Relaxed point defects in In2VAsO8 (Pmc21)

Each is one defect in a periodic cell, named by the atoms that it adds and removes. Nearby atoms may have rearranged, and its site needn't be the most stable one. Unless it was free, the lattice is the bulk crystal's, which may come from another functional.

One O vacancy (As8In16O63V8), relaxed in r2SCAN:
95
Lattice="-6.8082 0 9.4717 0 0 -18.9433 13.6165 -10.0706 -9.4717" pbc="T T T"
In 11.914 -8.915 -23.666
O 10.198 -8.562 -22.35
V 6.806 -6.325 -21.93
As 10.205 -8.626 -20.626
O 8.8 -7.861 -20.155
O 6.816 -5.903 -20.209
In 5.133 -6.266 -18.933
O 8.171 -9.487 -17.804
O 12.234 -9.469 -17.814
O 6.827 -7.097 -17.779
O 5.437 -4.493 -17.847
V 6.82 -8.751 -17.172
As 3.384 -6.481 -15.869
O 8.78 -7.238 -15.456
O 6.809 -9.186 -15.446
O 4.804 -7.227 -15.413
O 1.968 -2.179 -15.429
O 10.209 -9.905 -15.271
O 3.383 -4.873 -15.293
In 8.509 -8.897 -14.178
In 5.103 -3.852 -14.183
In 1.653 -3.838 -14.193
In 11.882 -8.843 -14.083
O 1.352 -5.601 -13.099
O -1.399 -0.583 -13.073
O 6.806 -8.001 -13.03
O 5.415 -5.6 -13.047
O -0.034 -2.97 -13.042
O 3.382 -3.516 -12.884
O 10.132 -8.505 -12.825
V 6.796 -6.341 -12.489
V -0.034 -1.309 -12.454
As 3.393 -3.574 -11.156
As 9.97 -8.464 -11.029
O 4.82 -7.874 -10.701
O 6.902 -6.03 -10.737
O -2.036 -2.853 -10.671
O 1.961 -2.856 -10.689
O -0.029 -0.864 -10.73
O 3.422 -5.181 -10.56
O -3.419 -0.157 -10.554
In 1.694 -6.192 -9.451
In 5.134 -6.219 -9.463
In -5.161 -1.17 -9.442
In -1.708 -1.169 -9.444
O 8.132 -9.47 -8.356
O 5.455 -4.452 -8.397
O 12.256 -9.455 -8.316
O 6.821 -7.084 -8.304
O 1.354 -4.447 -8.34
O -0.029 -2.081 -8.324
O 3.415 -6.534 -8.147
O -3.427 -1.49 -8.139
V 6.78 -8.754 -7.696
V -0.028 -3.743 -7.737
As 3.391 -6.479 -6.421
As -3.418 -1.429 -6.412
O 6.76 -9.176 -5.977
O -0.033 -4.166 -6.009
O -2.01 -2.205 -5.968
O 1.965 -2.186 -5.965
O 4.802 -7.231 -5.941
O 8.777 -7.237 -5.946
O 10.192 -9.905 -5.823
O 3.385 -4.872 -5.825
In 8.466 -8.906 -4.711
In 1.661 -3.852 -4.736
In 5.097 -3.865 -4.712
O 1.344 -5.628 -3.657
O 6.81 -7.992 -3.553
O 5.433 -5.616 -3.607
O -0.015 -2.973 -3.578
O -5.489 -0.592 -3.617
O -1.369 -0.589 -3.627
O 3.37 -3.544 -3.399
V -0.014 -1.308 -2.992
As 3.358 -3.596 -1.676
O -0.015 -0.842 -1.274
O 4.738 -7.892 -1.203
O -2.016 -2.786 -1.233
O 1.946 -2.833 -1.221
O 3.344 -5.212 -1.081
O -3.499 -0.091 -1.041
In -1.756 -1.052 -0.053
In -5.137 -1.173 0.014
In 1.687 -6.145 0.092
O 1.363 -4.374 1.139
O -0.065 -2.033 1.144
O 3.382 -6.557 1.339
O -3.417 -1.494 1.33
V -0.034 -3.682 1.737
As -3.422 -1.439 3.048
O -0.035 -4.134 3.46
O -2.016 -2.194 3.531
O -5.455 -0.593 5.854
